Relaxed structures: amorphous Si72Ca17Mg11 oxynitride with 59% N

A learned potential made each cell by melting and quenching, and DFT then relaxed it at 0 K.

A cell of the glass, with its volume free (Ca7Mg5N34O23Si31), relaxed in r2SCAN+rVV10:
100
Lattice="10.7715 0 0 0 10.7715 0 0 0 10.7715" pbc="T T T"
Si 1.205 0.39 0.098
Ca 3.532 3.325 0.198
O 8.386 9.67 0.448
O 0.232 9.979 0.422
N 1.206 6.626 0.576
O 3.872 5.84 0.679
Si 0.358 2.751 0.935
Si 7.996 3.423 0.893
O 7.157 1.824 1.072
Ca 10.141 8.049 1.249
N 9.542 2.824 1.417
N 4.694 0.489 1.548
N 1.484 3.864 1.469
Mg 6.766 6.398 1.508
O 1.134 1.259 1.621
Si 1.068 5.501 1.825
N 7.291 4.472 1.99
Ca 8.735 0.431 2.075
O 4.216 3.929 2.319
Si 3.92 5.539 2.28
N 10.36 5.676 2.6
O 7.889 7.618 2.609
Si 4.034 10.339 2.719
Ca 5.978 2.616 2.934
O 5.101 6.542 2.864
N 2.427 9.993 2.896
N 2.422 5.921 3.017
Si 1.325 0.477 3.15
Mg 8.878 4.449 3.191
Mg 2.453 3.604 3.326
Mg 2.211 8.053 3.429
N 5.053 9.198 3.563
N 10.6 0.075 3.828
N 0.271 8.008 3.817
N 7.218 0.552 4.131
O 4.544 0.74 4.121
N 1.974 1.795 4.112
Si 10.551 6.401 4.096
Si 4.958 7.575 4.195
Si 7.982 7.657 4.204
Si 5.847 10.406 4.491
Si 10.462 9.334 4.658
N 8.967 6.355 4.834
O 8.617 3.34 4.901
N 8.749 9.094 4.884
Si 3.235 1.255 5.049
N 3.37 4.33 4.993
N 0.799 5.428 5.111
Si 2.577 5.797 5.053
N 3.499 7.327 5.059
N 6.432 7.425 5.055
O 5.923 3.692 5.185
Ca 10.517 2.081 5.328
Si 7.964 10.512 5.447
O 2.874 10.633 5.772
Si 7.377 3.514 5.95
Si 4.472 3.719 6.042
N 6.394 9.898 6.135
O 4.056 2.068 6.19
N 0.388 9.431 6.319
Si 8.7 6.145 6.501
N 8.96 0.491 6.639
Si 6.593 8.184 6.594
O 7.603 4.962 6.771
Si 0.723 5.201 6.817
Si 1.78 10.283 6.888
N 7.057 2.385 7.125
N 2.233 5.955 7.057
O 7.99 7.474 7.135
O 10.041 5.737 7.336
Mg 3.405 7.545 7.301
Si 10.228 10.397 7.396
N 0.831 0.771 7.601
N 1.284 3.669 7.622
N 4.414 4.251 7.65
Ca 5.387 0.82 7.736
O 5.468 7.77 7.774
Si 8.344 1.67 7.859
O 2.799 9.478 7.871
Si 2.803 4.624 7.98
O 9.732 2.542 8.051
Si 0.55 2.306 8.444
Ca 6.352 5.072 8.789
O 9.709 9.805 8.793
O 7.283 9.049 8.912
N 7.772 0.86 9.269
N 3.083 7.583 9.448
Si 5.932 8.299 9.406
Si 3.195 9.219 9.505
O 2.625 4.919 9.584
Si 8.327 10.041 9.68
N 4.876 9.598 9.76
N 5.092 1.671 9.907
N 0.8 1.984 10.132
N 7.406 3.534 10.053
Si 6.749 1.975 10.206
O 6.263 7.011 10.311
N 2.74 10.664 10.334
Si 2.589 6.379 10.458
Si 4.465 0.285 10.693

A cell of the glass, with its volume free (Ca8Mg5N34O24Si31), relaxed in r2SCAN+rVV10:
102
Lattice="10.8421 0 0 0 10.8421 0 0 0 10.8421" pbc="T T T"
Mg 7.986 5.832 0.022
N 7.101 7.755 0.007
N 7.523 2.433 0.196
Si 4.163 10.529 0.268
Si 9.053 3.162 0.698
N 5.011 1.111 0.844
Ca 10.092 10.796 0.851
O 10.279 2.232 1.189
Si 3.811 2.309 1.16
O 1.212 4.651 1.196
Si 1.698 8.981 1.291
Si 6.265 2.228 1.41
N 8.911 4.686 1.366
Mg 4.199 7.763 1.378
N 7.858 10.148 1.418
N 3.251 9.74 1.495
Si 7.373 8.491 1.563
N 4.972 3.441 1.664
O 4.911 5.948 1.655
N 2.139 7.356 1.671
O 2.638 1.928 2.154
Si 1.527 5.9 2.185
N 8.731 7.437 2.177
Mg 0.951 2.92 2.269
N 5.896 8.431 2.347
N 0.401 9.279 2.5
Si 9.079 5.736 2.629
Si 4.5 4.789 2.663
Si 7.728 0.266 2.848
N 7.157 1.874 2.763
Si 10.186 7.973 2.973
N 10.8 6.295 3.09
O 9.323 0.401 3.273
N 2.885 5.226 3.274
Ca 3.105 0.066 3.669
Si 10.582 10.315 3.788
Si 5.967 8.916 3.919
O 5.359 4.301 4.027
N 8.245 5.129 4.025
N 0.855 0.629 4.181
Mg 7.398 3.223 4.168
N 6.818 10.441 4.173
N 1.036 3.468 4.273
N 9.826 8.851 4.431
Ca 2.66 7.652 4.523
O 4.487 9.027 4.629
Si 2.185 4.613 4.759
N 7.007 7.882 4.827
Si 0.873 2.017 5.095
Si 7.514 6.274 5.066
Mg 10.391 5.798 5.175
Si 8.561 8.405 5.508
O 8.062 1.612 5.721
Si 5.135 4.387 5.656
N 1.457 5.87 5.727
Si 7.134 0.153 5.766
O 1.893 9.25 5.753
N 3.508 4.528 5.98
O 6.297 5.517 5.995
N 8.845 6.787 6.071
O 2.166 1.778 6.166
O 5.781 3.052 6.311
N 10.644 2.159 6.525
N 8.205 9.803 6.463
N 5.776 0.372 6.737
Si 9.042 2.031 7.004
Si 2.631 5.69 6.958
Ca 4.985 8.976 6.951
O 3.673 7.031 7.093
Si 1.284 9.381 7.203
O 10.498 9.042 7.332
Si 1.149 1.597 7.447
Si 5.525 1.85 7.437
O 8.372 3.346 7.711
Ca 7.751 5.688 7.79
Si 9.249 10.002 7.773
N 1.156 0.05 8.069
O 9.074 0.785 8.12
O 4.103 2.198 8.157
N 6.649 7.869 8.377
N 2.309 8.746 8.481
N 2.264 5.691 8.625
O 6.548 2.08 8.726
O 1.584 2.535 8.739
Si 3.076 7.22 8.759
Si 3.032 1.959 9.337
O 8.764 9.452 9.265
Si 7.656 3.186 9.383
O 9.034 6.681 9.373
Si 8.033 7.957 9.38
Si 1.822 10.104 9.497
O 6.866 4.633 9.601
Si 5.669 8.135 9.793
O 9.314 3.508 9.896
Ca 0.62 4.589 9.85
N 4.28 7.169 9.945
N 2.978 0.431 10.018
Ca 7.04 0.182 10.084
N 5.221 9.719 10.086
Ca 4.658 4.946 10.404
O 3.28 3.017 10.566
N 0.896 9.543 10.749

A cell of the glass, with its volume free (Ca7Mg4N34O24Si32), relaxed in r2SCAN+rVV10:
101
Lattice="10.7301 0 0 0 10.7301 0 0 0 10.7301" pbc="T T T"
Si 3.873 1.677 0.221
O 3.297 8.74 0.212
O 0.745 9.858 0.381
Si 9.772 9.859 0.449
N 4.865 0.327 0.488
N 2.247 1.364 0.549
N 9.343 0.729 0.588
O 6.708 5.454 0.64
O 1.888 4.202 0.662
Si 3.532 4.512 0.714
N 9.725 5.749 0.823
Si 8.331 4.683 1.07
N 4.382 3.064 1.184
Si 1.517 0.216 1.457
O 10.49 3.022 1.674
Si 2.838 8.505 1.793
N 1.623 7.23 1.853
O 7.266 7.672 1.861
O 9.423 9.033 1.857
Si 9.828 1.538 1.962
Si 1.152 3.661 2.128
Si 10.718 6.356 2.062
Mg 5.711 6.578 2.119
N 3.778 5.166 2.338
N 4.307 8.195 2.599
N 2.296 9.919 2.607
N 0.401 0.73 2.678
Si 3.913 3.443 2.808
N 8 4.555 2.812
Si 8.461 8.116 2.801
N 0.871 5.125 2.933
Si 2.326 6.003 2.863
O 8.573 1.816 2.994
N 2.288 2.925 3.13
N 9.614 6.881 3.331
Ca 4.527 10.721 3.332
Si 8.172 3.154 3.823
Si 1.335 0.011 3.925
Si 4.229 7.59 4.135
N 4.432 2.742 4.248
Si 8.797 5.502 4.152
O 2.88 6.651 4.225
O 7.815 8.661 4.244
O 5.735 6.942 4.274
Si 2.728 2.331 4.693
N 2.621 0.678 4.816
O 7.001 2.721 4.832
N 9.282 3.963 4.853
N 0.302 10.208 5.158
Si 6.972 7.538 5.254
Si 5.58 2.216 5.414
Ca 10.206 8.067 5.383
O 5.586 0.605 5.456
N 8.1 6.3 5.467
O 3.844 8.309 5.57
O 4.022 5.574 6.023
N 2.379 3.243 6.122
Si 10.239 0.44 6.262
Si 3.132 6.961 6.408
N 1.468 7.116 6.418
N 10.558 2.116 6.539
Si 9.546 3.621 6.504
Si 3.737 4.129 6.714
N 6.467 8.081 6.738
Ca 2.654 9.92 6.824
N 5.031 3.012 6.852
N 0.038 4.733 7.091
N 9.161 10.239 7.133
Si 1.054 3.297 7.231
Ca 6.765 10.417 7.243
Mg 7.87 6.501 7.536
O 8.375 3.336 7.604
Si 0.536 6.375 7.609
O 9.887 7.489 7.655
N 3.757 7.308 8.014
O 3.143 4.608 8.147
Si 5.48 7.892 8.178
Si 9.89 9.159 8.242
O 0.749 9.569 8.216
Si 5.454 2.646 8.5
O 6.509 1.445 8.575
O 1.046 3.059 8.825
O 8.731 5.438 8.97
Si 3.042 6.032 8.967
N 6.357 6.728 9.017
N 5.48 9.354 8.995
N 6.256 4.01 9.134
Si 8.009 3.978 9.112
O 2.991 10.336 9.072
N 1.354 6.372 9.165
Ca 1.038 0.951 9.404
O 4.114 2.321 9.417
Mg 1.781 8.622 9.625
N 9.273 9.092 9.788
Si 5.815 5.444 9.903
Mg 0.146 4.701 9.994
Si 4.303 9.928 10.027
N 4.102 5.604 10.302
Ca 8.117 7.288 10.475
Ca 7.16 1.246 10.696
N 8.416 3.418 10.667

A cell of the glass, with its volume free (Ca7Mg5N34O23Si31), relaxed in r2SCAN+rVV10:
100
Lattice="10.6375 0 0 0 10.6375 0 0 0 10.6375" pbc="T T T"
O 7.6 6.896 0.339
N 9.872 8.293 0.262
O 2.857 0.402 0.382
O 7.597 9.99 0.375
O 5.171 5.059 0.497
Si 4.29 1.142 0.616
O 3.862 2.923 0.592
Ca 3.838 8.748 0.624
Si 0.635 7.354 0.703
Si 9.324 4.515 0.921
O 7.634 4.616 0.938
Ca 0.259 1.815 0.965
Si 6.529 5.937 1.171
N 10.34 5.879 1.194
O 5.468 7.41 1.441
N 7.554 1.693 1.511
Si 7.001 0.136 1.747
N 5.186 0.172 1.878
Mg 3.977 4.358 2.11
N 9.603 3.49 2.284
N 1.194 7.549 2.366
Si 8.18 2.563 2.737
N 6.452 5.99 2.937
Si 10.605 6.391 2.856
Mg 7.785 7.858 2.888
N 7.674 9.851 2.983
Si 5.093 7.208 3.106
N 3.804 8.584 3.064
O 3.029 0.605 3.316
Si 4.257 10.225 3.273
N 1.072 2.277 3.364
N 3.708 6.09 3.375
Si 2.551 7.452 3.435
Si 0.101 3.604 3.587
N 3.749 3.289 3.72
N 0.786 5.16 3.71
N 7.321 3.537 3.834
N 9.33 6.956 3.764
Si 2.631 2.074 3.986
N 8.761 1.545 4.088
Si 6.654 5.001 4.335
O 6.103 8.071 4.301
Si 8.361 10.57 4.31
Si 3.8 4.687 4.716
O 9.791 9.794 4.812
O 4.842 10.246 4.866
Si 8.311 2.916 5.08
O 9.884 3.514 5.068
N 1.914 7.344 5.056
Si 1.278 5.664 5.283
N 5.324 4.978 5.355
Si 9.059 6.528 5.354
Ca 0.207 1.32 5.522
O 7.821 5.48 5.454
Si 6.102 9.284 5.454
O 2.478 1.631 5.599
N 7.322 10.512 5.715
N 2.516 4.715 5.832
N 10.45 5.878 6.253
N 8.559 7.891 6.341
Mg 3.745 0.411 6.415
Si 9.704 9.179 6.35
N 7.642 2.794 6.581
Si 1.992 8.073 6.573
Si 7.202 1.191 6.964
N 5.933 8.536 7.013
N 0.416 8.453 7.122
N 3.165 9.106 7.149
O 9.765 10.593 7.117
Mg 6.053 4.769 7.197
O 5.532 1.118 7.25
Ca 2.151 3.164 7.469
Si 7.402 7.745 7.633
Si 0.036 6.834 7.683
O 1.774 6.609 7.784
N 0.11 2.188 7.882
Ca 9.417 4.079 7.9
Si 4.513 8.429 7.978
O 7.044 6.234 8.053
O 3.281 1.371 8.221
Si 9.652 1.017 8.426
N 7.9 0.987 8.505
O 4.132 6.909 8.546
Si 4.806 1.822 8.592
N 5.088 3.529 8.684
N 9.798 6.272 8.953
N 8.158 8.591 8.985
Ca 1.803 10.413 9.049
Si 2.694 6.484 9.198
O 4.822 9.238 9.327
Mg 6.531 10.189 9.347
O 2.918 4.894 9.648
N 10.147 0.237 9.89
Si 8.826 7.249 9.936
N 5.41 1.173 10.011
Si 4.326 4.1 10.068
Ca 7.298 2.683 10.164
Si 9.055 9.631 10.215
O 9.559 3.557 10.268
N 2.003 7.481 10.327

A cell of the glass, with its volume free (Ca8Mg5N34O24Si31), relaxed in r2SCAN+rVV10:
102
Lattice="10.729 0 0 0 10.729 0 0 0 10.729" pbc="T T T"
Si 4.84 5.82 0.021
N 0.047 8.459 0.06
Mg 1.552 9.771 0.056
Si 4.106 8.429 0.589
Si 10.002 7.06 0.739
Si 10.364 4 0.781
N 0.213 5.661 0.839
N 5.665 9.116 0.814
Ca 4.042 2.831 0.961
O 5.528 4.74 1.154
N 4.293 6.915 1.184
O 8.686 3.566 1.269
Mg 2.33 5.735 1.36
O 3.001 9.323 1.421
Si 8.156 10.724 1.437
Si 0.433 1.244 1.468
O 7.136 1.326 1.627
N 9.511 0.918 1.78
N 0.525 2.937 1.898
O 4.243 0.92 2.08
Si 8.463 2.225 2.272
N 7.004 6.903 2.251
O 9.592 7.64 2.298
Si 6.382 8.548 2.3
N 1.394 0.232 2.501
Si 5.995 5.538 2.537
O 7.69 9.592 2.499
Si 3.112 10.603 2.497
N 2.738 4.245 2.78
O 6.873 4.351 3.168
Si 8.425 6.856 3.201
O 9.188 5.446 3.326
O 2.563 6.87 3.336
Si 1.385 3.345 3.432
Ca 0.896 8.456 3.44
O 4.904 5.787 3.722
Ca 5.854 0.665 3.765
Si 3.271 5.469 3.807
N 5.645 8.855 3.782
N 8.231 2.199 3.918
N 3.183 10.165 4.13
Si 1.75 0.389 4.35
N 1.866 2.05 4.472
Si 7.188 3.392 4.468
N 0.399 4.137 4.606
Si 9.655 4.84 4.753
N 7.936 7.33 4.781
Mg 3.728 8.289 4.756
O 5.716 2.964 4.999
Si 6.534 8.301 5.118
O 3.178 5.121 5.404
N 0.705 10.363 5.401
N 8.132 4.361 5.542
O 1.558 7.735 5.526
Ca 10.3 1.885 5.653
O 10.074 6.09 5.794
Ca 3.596 2.755 5.909
Mg 1.348 5.628 6.001
Ca 5.427 5.337 6.119
Si 8.907 7.158 6.235
N 5.328 7.595 6.16
N 9.769 8.604 6.361
Si 0.779 8.946 6.354
N 7.127 9.375 6.43
O 8.948 0.689 6.943
Si 8.727 9.839 6.968
Si 8.251 4.477 7.265
O 9.782 3.841 7.368
Si 5.786 8.72 7.365
N 5.004 1.764 7.507
N 8.089 6.277 7.587
N 4.412 9.677 7.612
O 4.342 4.204 7.897
N 1.485 8.813 7.911
N 1.53 4.792 8.026
O 0.751 2.071 8.126
N 7.142 3.692 8.19
Si 4.59 0.484 8.417
Si 5.581 3.057 8.402
Si 2.922 9.431 8.411
Si 0.274 3.698 8.482
O 9.238 9.56 8.556
Si 2.959 4.29 8.922
N 6.52 8.345 8.912
N 2.93 0.318 9.022
Ca 9.385 1.277 9.132
Si 7.424 6.883 9.128
Ca 1.427 6.868 9.264
Si 1.793 1.557 9.411
O 5.756 0.16 9.549
N 2.639 2.915 9.811
O 6.301 5.863 9.845
N 10.123 3.561 9.909
O 3.244 8.516 9.86
O 5.559 2.965 10.027
Si 9.293 8.874 10.012
N 3.359 5.483 10.051
Si 6.502 9.593 10.134
N 8.677 7.241 10.258
Mg 7.221 3.933 10.409
N 0.742 0.856 10.561
N 8.112 10.024 10.636

A cell of the glass, with its volume free (Ca7Mg5N34O23Si31), relaxed in r2SCAN+rVV10:
100
Lattice="10.5985 0 0 0 10.5985 0 0 0 10.5985" pbc="T T T"
Si 9.337 0.945 0.017
Si 8.467 4.004 0.25
O 9.522 8.127 0.187
Si 8.457 9.276 0.202
N 9.996 4.701 0.256
O 2.081 8.733 0.282
N 8.501 2.313 0.581
Ca 5.76 5.808 0.633
O 2.032 3.21 0.864
Si 2.499 4.751 1.088
O 2.592 0.413 1.252
N 5.97 1.452 1.425
Si 2.991 9.339 1.408
N 8.748 10.533 1.413
N 4.707 9.421 1.455
O 7.55 4.646 1.552
Mg 0.607 2.284 1.739
Si 7.642 1.318 1.849
N 4.096 4.578 1.775
Si 10.351 5.232 1.789
N 1.393 5.568 2.244
Si 5.366 0.141 2.397
O 9.288 6.318 2.478
Mg 4.986 2.774 2.739
Si 2.606 0.516 2.943
Si 7.827 5.671 2.889
N 6.6 6.838 2.896
N 10.308 3.908 3.002
N 2.429 9.291 3.061
Mg 7.557 8.604 3.307
N 6.764 10.411 3.34
N 4.158 0.952 3.4
N 1.194 1.255 3.405
N 8.053 2.028 3.385
Si 3.855 5.03 3.373
N 3.801 6.67 3.699
Ca 0.057 9.261 3.665
Si 1.073 4.733 3.811
Si 9.02 3.29 4.004
Si 5.431 7.196 4.136
N 2.604 4.045 4.151
Si 3.279 8.249 4.178
N 7.918 4.646 4.301
Si 7.472 0.833 4.523
N 5.038 4.221 4.463
N 4.872 8.754 4.494
O 8.872 8.108 4.672
Si 0.812 1.531 5.011
Mg 4.837 0.044 5.158
O 8.744 0.041 5.21
N 9.99 2.557 5.188
N 0.67 5.635 5.223
Si 6.497 4.81 5.314
N 6.084 6.449 5.548
N 2.161 8.093 5.524
Si 3.612 3.955 5.562
N 0.672 10.442 5.677
N 6.408 1.22 5.774
Si 1.943 6.474 6.072
Si 8.685 7.982 6.271
N 1.502 2.279 6.403
O 3.187 5.378 6.403
Si 9.768 0.001 6.54
Si 1.908 9.551 6.543
N 3.371 0.002 6.643
N 4.108 2.697 6.588
Si 5.838 2.399 6.835
N 6.57 3.972 6.818
Si 10.395 5.518 6.775
O 9.094 6.505 6.806
Si 10.304 2.64 6.882
O 7.198 8.419 6.871
Si 5.933 7.342 7.003
O 9.562 9.076 7.129
Si 2.878 1.631 7.18
N 4.498 8.019 7.411
O 1.068 6.448 7.499
N 9.634 1.27 7.601
N 10.215 4.119 7.615
Ca 7.025 10.546 8.043
Si 3.792 9.391 8.052
O 6.367 6.265 8.184
N 2.005 9.187 8.221
O 6.046 1.881 8.343
Si 6.437 4.64 8.423
Ca 3.761 6.176 8.718
O 2.643 1.688 8.802
O 5.076 4.36 9.285
N 4.72 10.07 9.309
Ca 1.03 3.505 9.453
O 7.62 4.394 9.518
O 8.707 10.415 9.572
Ca 0.736 7.42 9.697
Mg 1.816 0.048 9.806
Ca 4.639 2 10.023
O 2.265 5.472 10.237
O 4.702 7.435 10.317
O 0.314 1.231 10.534
Si 5.247 8.94 10.475
O 6.908 8.836 10.592
